Relaxed structures: Fd-3m MgAl2O4(111) on Fm-3m Li2O(111)

2 cells of MgAl2O4(111) on 6 of Li2O(111), with [1-10] along [1-21]; the film is strained by −1.9% and −1.9% in the plane and +1.0% along its normal. The learned potential PET-MAD placed the film on the substrate, for up to three pairs of terminations. DFT then relaxed up to 6 Å on each side of the interface, with the rest of the substrate held and the rest of the film rigid, and the same atoms of each slab alone.

The interface (32 Al, 84 Li, 16 Mg and 106 O atoms), relaxed in r2SCAN+rVV10:
238
Lattice="0 5.5906 0 -9.6832 0 0 0 0 50.4" pbc="T T F"
Li -9.681 1.861 6.951
Li -6.454 1.861 6.951
Li -3.226 1.861 6.951
Li -8.067 4.657 6.951
Li -4.84 4.657 6.951
Li -1.612 4.657 6.951
O -8.067 2.794 7.578
O -4.839 2.794 7.578
O -1.611 2.794 7.578
O -9.681 5.589 7.578
O -6.453 5.589 7.578
O -3.225 5.589 7.578
Li -8.065 0.932 8.236
Li -4.837 0.932 8.236
Li -1.61 0.932 8.236
Li -9.679 3.727 8.236
Li -6.451 3.727 8.236
Li -3.223 3.727 8.236
Li -8.069 2.793 9.548
Li -4.841 2.793 9.548
Li -1.614 2.793 9.548
Li -6.455 5.588 9.548
Li -3.227 5.588 9.548
Li 0 5.588 9.548
O -8.065 0.931 10.206
O -4.837 0.931 10.206
O -1.609 0.931 10.206
O -9.678 3.726 10.206
O -6.451 3.726 10.206
O -3.223 3.726 10.206
Li -9.682 1.862 10.852
Li -6.454 1.862 10.852
Li -3.227 1.862 10.852
Li -8.068 4.657 10.852
Li -4.84 4.657 10.852
Li -1.613 4.657 10.852
Li -8.069 0.932 12.157
Li -4.842 0.932 12.157
Li -1.614 0.932 12.157
Li -6.455 3.727 12.157
Li -3.228 3.727 12.157
Li 0 3.727 12.157
O -6.455 1.864 12.816
O -3.228 1.864 12.816
O 0 1.864 12.816
O -8.069 4.659 12.816
O -4.842 4.659 12.816
O -1.614 4.659 12.816
Li -6.455 0 13.475
Li -3.228 0 13.475
Li 0 0 13.475
Li -8.069 2.795 13.475
Li -4.842 2.795 13.475
Li -1.614 2.795 13.475
Li -6.455 1.864 14.793
Li -3.228 1.864 14.793
Li 0 1.864 14.793
Li -8.069 4.659 14.793
Li -4.842 4.659 14.793
Li -1.614 4.659 14.793
O -6.455 0 15.452
O -3.228 0 15.452
O 0 0 15.452
O -8.069 2.795 15.452
O -4.842 2.795 15.452
O -1.614 2.795 15.452
Li -8.069 0.932 16.111
Li -4.842 0.932 16.111
Li -1.614 0.932 16.111
Li -6.455 3.727 16.111
Li -3.228 3.727 16.111
Li 0 3.727 16.111
Li -6.455 0 17.428
Li -3.228 0 17.428
Li 0 0 17.428
Li -8.069 2.795 17.428
Li -4.842 2.795 17.428
Li -1.614 2.795 17.428
O -8.069 0.932 18.087
O -4.842 0.932 18.087
O -1.614 0.932 18.087
O -6.455 3.727 18.087
O -3.228 3.727 18.087
O 0 3.727 18.087
Li -6.455 1.864 18.746
Li -3.228 1.864 18.746
Li 0 1.864 18.746
Li -8.069 4.659 18.746
Li -4.842 4.659 18.746
Li -1.614 4.659 18.746
Li -4.837 0.921 20.041
Li -9.674 3.732 20.034
Li -8.073 0.943 20.064
Li -1.621 0.92 20.064
Li -6.462 3.738 20.056
Li -3.224 3.725 20.081
O -9.655 1.86 20.695
O -6.463 1.89 20.712
O -3.246 1.857 20.743
O -4.829 4.629 20.741
O -8.068 4.673 20.688
O -1.642 4.66 20.702
Li -6.421 0.042 21.337
Li -4.884 2.736 21.336
Li -1.525 2.776 21.349
Li -3.274 0.024 21.41
Li -8.076 2.86 21.363
Li -0.025 5.559 21.356
Li -9.491 1.743 22.721
Li -3.136 2.019 22.71
Li -1.733 4.649 22.659
Li -7.979 4.76 22.678
Li -6.676 1.888 22.83
Li -4.951 4.471 22.754
O -6.379 0.037 23.184
O -1.521 2.783 23.227
O -0.08 5.539 23.262
O -4.838 2.686 23.427
O -8.123 2.909 23.383
O -3.19 0.09 23.473
Li -4.866 0.825 23.61
Li -0.017 3.756 23.683
Li -1.495 1.026 23.915
Li -2.124 3.478 24.767
Li -7.149 5.293 24.752
Li -9.598 0.018 25.123
Al -4.898 2.855 25.132
Mg -8.086 2.707 25.348
Mg -3.233 0.064 25.461
O -4.153 1.56 26.111
O -6.325 2.84 26.147
O -4.054 4.064 26.09
O -1.488 5.54 26.138
O -8.88 1.271 26.241
O -8.858 4.26 26.156
O -6.408 0.008 26.338
O -1.614 2.744 26.29
Al -0.772 1.357 27.22
Al -0.752 4.156 27.21
Al -5.673 1.381 27.316
Al -3.164 2.775 27.319
Al -5.665 4.231 27.331
Al -8.071 5.571 27.272
O -4.824 2.806 28.211
O -9.679 5.545 28.239
O -4.963 0.003 28.403
O -7.149 1.249 28.432
O -2.334 1.513 28.389
O -0.168 2.765 28.391
O -2.325 4.025 28.387
O -7.153 4.332 28.43
Mg -8.081 2.787 29.069
Mg -3.18 5.563 29.092
Al -1.582 2.778 29.625
Al -6.442 5.585 29.657
Mg -4.821 2.782 30.177
Mg -9.665 5.577 30.171
O -5.714 1.242 30.87
O -0.87 1.528 30.872
O -3.04 2.785 30.87
O -0.872 4.037 30.87
O -5.712 4.324 30.872
O -7.882 5.58 30.87
O -8.05 2.783 31.008
O -3.208 5.578 31.008
Al -7.242 1.386 31.986
Al -2.402 1.386 31.984
Al -9.663 2.783 31.986
Al -7.244 4.181 31.984
Al -2.4 4.181 31.986
Al -4.822 5.578 31.986
O -1.593 2.782 32.963
O -6.435 5.578 32.963
O -3.932 1.243 33.1
O -8.771 1.528 33.101
O -6.604 2.784 33.1
O -8.773 4.038 33.1
O -3.93 4.324 33.101
O -1.763 5.579 33.1
Mg -4.822 2.783 33.781
Mg -9.664 5.579 33.781
Al -8.049 2.783 34.335
Al -3.208 5.579 34.335
Mg -1.594 2.783 34.889
Mg -6.436 5.578 34.889
O -2.486 1.242 35.569
O -7.325 1.528 35.571
O -9.495 2.785 35.569
O -7.328 4.037 35.569
O -2.484 4.324 35.571
O -4.654 5.58 35.569
O -4.822 2.783 35.707
O -9.664 5.578 35.707
Al -8.858 1.386 36.684
Al -4.014 1.386 36.685
Al -6.436 2.783 36.685
Al -8.856 4.181 36.685
Al -4.016 4.181 36.684
Al -1.594 5.578 36.685
O -8.049 2.782 37.662
O -3.207 5.578 37.662
O -0.704 1.243 37.799
O -5.544 1.528 37.8
O -3.377 2.784 37.799
O -5.546 4.038 37.799
O -0.702 4.324 37.8
O -8.218 5.579 37.799
Mg -1.593 2.783 38.513
Mg -6.439 5.578 38.565
Al -4.807 2.784 39.034
Al -9.672 5.579 39.049
Mg -8.093 2.782 39.578
Mg -3.164 5.58 39.622
O -8.9 1.229 40.232
O -4.144 1.514 40.235
O -4.144 4.055 40.233
O -8.9 4.335 40.232
O -1.388 5.577 40.241
O -6.317 2.784 40.285
O -1.622 2.782 40.395
O -6.436 5.581 40.574
Al -5.573 1.453 41.381
Al -5.572 4.117 41.378
Al -8.165 5.577 41.353
Al -0.829 1.39 41.468
Al -3.165 2.782 41.499
Al -0.828 4.173 41.469
O -0.086 2.781 42.337
O -2.371 1.468 42.397
O -4.841 2.785 42.359
O -2.369 4.095 42.398
O -9.642 5.578 42.362
O -7.16 1.289 42.672
O -7.164 4.28 42.661
O -4.931 5.577 42.667
Mg -8.182 2.784 43.12
Mg -3.086 5.576 43.106
Al -6.426 5.575 43.498

The strained slab of Fd-3m MgAl2O4(111) alone (32 Al, 16 Mg and 64 O atoms), relaxed in r2SCAN+rVV10:
112
Lattice="0 5.5906 0 -9.6832 0 0 0 0 32" pbc="T T F"
Al -4.846 2.787 6.899
Mg -8.2 2.786 7.204
Mg -3.06 5.582 7.248
O -4.103 1.472 7.632
O -6.356 2.786 7.648
O -4.103 4.102 7.632
O -8.886 1.3 7.932
O -1.623 2.786 7.949
O -8.886 4.273 7.932
O -6.42 5.582 7.962
O -1.451 5.582 7.962
Al -0.75 1.379 8.875
Al -0.75 4.194 8.875
Al -8.093 5.582 8.859
Al -5.697 1.313 8.963
Al -3.081 2.787 8.99
Al -5.697 4.261 8.963
O -4.821 2.787 9.727
O -9.641 5.582 9.948
O -4.936 5.582 10.032
O -7.123 1.261 10.088
O -2.357 1.537 10.081
O -0.189 2.787 10.078
O -2.357 4.037 10.08
O -7.123 4.312 10.09
Mg -8.1 2.787 10.735
Mg -3.166 5.582 10.774
Al -1.582 2.787 11.303
Al -6.459 5.583 11.324
Mg -4.822 2.788 11.798
Mg -9.668 5.583 11.848
O -5.717 1.247 12.535
O -0.873 1.533 12.537
O -3.043 2.79 12.535
O -0.875 4.042 12.535
O -5.715 4.329 12.537
O -7.885 5.585 12.535
O -8.053 2.788 12.674
O -3.212 5.583 12.674
Al -2.405 1.391 13.65
Al -7.247 4.186 13.65
Al -7.245 1.391 13.651
Al -9.666 2.788 13.651
Al -2.403 4.186 13.651
Al -4.825 5.583 13.651
O -1.596 2.787 14.628
O -6.438 5.582 14.628
O -3.935 1.248 14.765
O -8.775 1.533 14.766
O -6.607 2.789 14.765
O -8.777 4.043 14.765
O -3.933 4.329 14.766
O -1.766 5.584 14.765
Mg -4.826 2.788 15.446
Mg -9.667 5.583 15.446
Al -8.053 2.788 16
Al -3.211 5.584 16
Mg -1.597 2.788 16.554
Mg -6.439 5.583 16.554
O -2.489 1.247 17.235
O -7.329 1.533 17.236
O -9.499 2.79 17.234
O -7.331 4.042 17.235
O -2.487 4.329 17.236
O -4.657 5.585 17.234
O -4.825 2.788 17.373
O -9.667 5.583 17.373
Al -8.861 1.391 18.349
Al -4.019 4.186 18.349
Al -4.017 1.391 18.35
Al -6.439 2.788 18.35
Al -8.859 4.186 18.35
Al -1.597 5.583 18.35
O -8.052 2.787 19.327
O -3.21 5.582 19.327
O -0.707 1.248 19.465
O -5.547 1.533 19.465
O -3.38 2.789 19.465
O -5.549 4.043 19.465
O -0.705 4.329 19.465
O -8.221 5.584 19.465
Mg -1.596 2.788 20.178
Mg -6.442 5.583 20.23
Al -4.81 2.789 20.699
Al -9.676 5.583 20.715
Mg -8.097 2.787 21.244
Mg -3.167 5.585 21.288
O -8.903 1.234 21.898
O -4.147 1.519 21.901
O -6.32 2.789 21.95
O -4.147 4.06 21.898
O -8.903 4.34 21.897
O -1.391 5.582 21.907
O -1.625 2.787 22.06
O -6.439 5.586 22.239
Al -5.577 1.458 23.046
Al -5.575 4.122 23.044
Al -8.168 5.582 23.018
Al -0.833 1.395 23.133
Al -0.832 4.178 23.134
Al -3.168 2.787 23.164
O -4.845 2.789 24.025
O -0.089 2.786 24.003
O -9.645 5.583 24.027
O -2.374 1.472 24.063
O -2.373 4.099 24.064
O -7.164 1.294 24.337
O -7.167 4.285 24.326
O -4.934 5.582 24.332
Mg -8.185 2.789 24.785
Mg -3.089 5.581 24.771
Al -6.43 5.58 25.163
